Relaxed surfaces of CuIn2Ga2Te2Sb2P (I-4m2)

Miller indices refer to the conventional cell with roughly a = 4.3 Å, c = 30.5 Å. A slab's termination, or an adsorbate's site, needn't be the most stable one. Unless it was free, the lattice is the bulk crystal's, which may come from another functional.

A (001) slab (1 Cu, 2 Ga, 2 In, 1 P, 2 Sb and 2 Te atoms), relaxed in r2SCAN+rVV10 with the first 4 atoms held:
10
Lattice="4.2923 0 0 0 4.2923 0 0 0 28.3296" pbc="T T F"
Sb 0 2.146 12.103
Ga 0 0 13.621
P 2.146 0 14.859
Ga 2.146 2.146 16.097
Cu 0 0 7.467
Te 2.146 0 8.459
In 2.146 2.146 10.382
Sb 0 2.146 17.593
In 0 0 19.407
Te 2.146 0 21.122

A (1 1 10) slab (5 Cu, 10 Ga, 10 In, 5 P, 10 Sb and 10 Te atoms), relaxed in r2SCAN+rVV10 with the first 10 atoms held:
50
Lattice="6.0702 0 0 0 21.6053 0 0 0 23.4296" pbc="T T F"
Ga 0 13.037 11.504
Sb 1.518 15.184 11.491
Te 1.518 2.341 11.61
In 0 17.494 11.639
Cu 0 0.287 11.715
P 1.518 11.09 11.715
In 0 4.685 11.791
Te 1.518 19.838 11.819
Sb 1.518 6.996 11.939
Ga 0 9.143 11.926
Sb 1.617 19.458 6.845
Te 1.68 2.533 7.132
Te 1.615 6.695 7.106
Sb 1.898 11.447 7.271
P 1.564 15.179 7.547
In 0.359 0.208 7.728
Cu 0.481 4.581 7.934
In 0.529 9.13 7.88
Ga 0.565 17.274 7.88
Ga 0.305 13.317 8.179
Sb 4.484 17.353 9.336
In 2.925 19.694 9.345
Cu 2.877 2.452 9.395
Te 4.542 4.448 9.434
Ga 3.104 15.105 9.388
In 2.997 6.776 9.566
P 4.515 13.138 9.631
Te 4.469 0.419 9.682
Ga 2.978 11.227 9.716
Sb 4.561 9.102 9.754
Te 4.469 0.155 13.747
Ga 2.978 10.953 13.714
Sb 4.561 13.077 13.676
P 4.515 9.041 13.799
In 2.997 15.404 13.864
Ga 3.104 7.075 14.041
Te 4.542 17.731 13.996
Cu 2.877 19.727 14.035
In 2.925 2.485 14.084
Sb 4.484 4.826 14.094
Ga 0.305 8.862 15.25
Ga 0.565 4.906 15.549
In 0.529 13.05 15.549
Cu 0.481 17.598 15.495
In 0.359 0.366 15.702
P 1.564 7.001 15.883
Sb 1.898 10.732 16.158
Te 1.615 15.484 16.324
Te 1.68 19.646 16.297
Sb 1.617 2.722 16.584
